Relaxed point defects in W2SeS3 (Pnma)

Each is one defect in a periodic cell, named by the atoms that it adds and removes. Nearby atoms may have rearranged, and its site needn't be the most stable one. Unless it was free, the lattice is the bulk crystal's, which may come from another functional.

One interstitial H atom (HS36Se12W24, atomic moments summing to 0.9 μB), loosely relaxed in HSE06:
73
Lattice="0 -9.6064 0 -11.0766 0 0 0 0 -12.7207" pbc="T T T"
Se -3.207 -8.819 -11.276
Se -3.207 -5.588 -11.277
Se -3.208 -2.4 -11.274
S -5.931 -7.202 -11.143
S -0.472 -7.203 -11.105
S -6.006 -4 -11.091
S -0.404 -3.995 -11.089
S -6.005 -0.801 -11.092
S -0.404 -0.808 -11.09
S -8.747 -8.804 -11.022
S -8.746 -5.603 -11.022
S -8.745 -2.4 -11.024
W -5.056 -8.801 -9.577
W -2.303 -7.203 -9.582
W -5.055 -5.603 -9.577
W -2.263 -3.996 -9.582
W -5.067 -2.402 -9.576
W -2.262 -0.805 -9.582
W -10.672 -8.8 -9.526
H -9.697 -7.211 -9.501
W -7.641 -7.202 -9.529
W -10.669 -5.609 -9.526
W -7.8 -4 -9.518
W -10.612 -2.4 -9.523
W -7.799 -0.801 -9.518
S -3.211 -8.819 -8.071
S -3.21 -5.588 -8.07
S -3.209 -2.4 -8.072
S -5.867 -7.202 -7.978
S -0.54 -7.203 -7.983
S -5.94 -4.001 -8.021
S -0.47 -3.996 -7.998
S -5.939 -0.8 -8.021
S -0.471 -0.806 -7.997
Se -8.743 -8.795 -7.837
Se -8.743 -5.611 -7.835
Se -8.742 -2.399 -7.829
Se -2.335 -7.207 -4.907
Se -2.334 -4.004 -4.908
Se -2.334 -0.802 -4.909
S -10.61 -8.807 -4.729
S -5.139 -8.808 -4.715
S -7.869 -7.206 -4.663
S -10.61 -5.606 -4.729
S -5.138 -5.604 -4.715
S -7.87 -4.004 -4.664
S -10.609 -2.403 -4.728
S -5.139 -2.403 -4.716
S -7.869 -0.801 -4.664
W -8.81 -8.807 -3.154
W -3.273 -8.807 -3.218
W -6.009 -7.206 -3.16
W -0.471 -7.206 -3.212
W -8.81 -5.605 -3.154
W -3.272 -5.604 -3.218
W -6.01 -4.003 -3.16
W -0.471 -4.004 -3.212
W -8.809 -2.403 -3.155
W -3.272 -2.403 -3.218
W -6.01 -0.803 -3.161
W -0.471 -0.802 -3.213
S -10.676 -8.806 -1.657
S -2.332 -7.206 -1.71
S -10.676 -5.605 -1.657
S -2.331 -4.003 -1.71
S -10.676 -2.402 -1.658
S -2.331 -0.802 -1.71
S -5.073 -8.808 -1.644
S -5.072 -5.604 -1.645
S -5.072 -2.403 -1.644
Se -7.872 -7.206 -1.463
Se -7.872 -4.004 -1.463
Se -7.872 -0.801 -1.463

One interstitial H atom (HS36Se12W24, charge -1), loosely relaxed in HSE06:
73
Lattice="0 -9.6064 0 -11.0766 0 0 0 0 -12.7207" pbc="T T T"
Se -3.22 -8.828 -11.251
Se -3.221 -5.625 -11.251
Se -3.221 -2.424 -11.249
S -6.022 -7.23 -11.072
S -0.413 -7.227 -11.057
S -6.02 -4.025 -11.067
S -0.414 -4.024 -11.056
S -6.016 -0.829 -11.062
S -0.413 -0.822 -11.056
S -8.761 -8.83 -11.001
S -8.76 -5.624 -11.001
S -8.76 -2.425 -10.998
W -5.083 -8.828 -9.553
W -2.282 -7.226 -9.56
W -5.084 -5.628 -9.551
W -2.28 -4.024 -9.559
W -2.28 -0.822 -9.559
W -10.621 -8.827 -9.497
W -7.82 -7.228 -9.495
W -10.621 -5.625 -9.5
W -7.819 -4.025 -9.49
W -10.621 -2.423 -9.498
W -5.081 -2.427 -9.545
W -7.818 -0.822 -9.492
S -3.222 -8.827 -8.051
S -3.222 -5.626 -8.05
S -5.954 -7.229 -7.996
S -0.483 -7.226 -7.983
S -5.952 -4.029 -7.992
S -0.482 -4.025 -7.983
S -3.219 -2.423 -8.048
S -5.952 -0.822 -7.993
S -0.482 -0.821 -7.983
Se -8.758 -8.826 -7.8
Se -8.759 -5.627 -7.8
Se -8.758 -2.422 -7.797
Se -2.339 -7.226 -4.888
Se -2.354 -4.019 -4.893
Se -2.345 -0.817 -4.89
S -10.643 -2.424 -4.753
S -10.607 -8.827 -4.7
S -5.154 -8.826 -4.69
S -10.624 -5.628 -4.723
S -5.143 -5.623 -4.697
S -7.861 -4.038 -4.689
S -5.153 -2.41 -4.688
S -7.875 -7.24 -4.639
S -7.864 -0.796 -4.65
W -3.281 -8.821 -3.202
W -0.475 -7.222 -3.196
W -8.817 -5.612 -3.163
W -3.278 -5.621 -3.199
W -6.027 -4.021 -3.152
W -0.48 -4.019 -3.213
W -8.823 -2.427 -3.237
W -3.282 -2.415 -3.199
W -0.474 -0.83 -3.206
W -8.793 -8.833 -3.098
W -6.014 -7.219 -3.135
W -6.03 -0.8 -3.11
S -2.335 -7.221 -1.692
S -10.676 -5.612 -1.655
S -2.33 -4.015 -1.696
S -10.642 -2.417 -1.669
S -2.331 -0.818 -1.696
S -10.693 -8.829 -1.641
S -5.076 -8.811 -1.614
S -5.081 -5.61 -1.627
S -5.08 -2.429 -1.626
Se -7.899 -3.977 -1.478
Se -7.875 -7.198 -1.44
Se -7.805 -0.706 -1.301
H -7.094 -9.14 -0.361
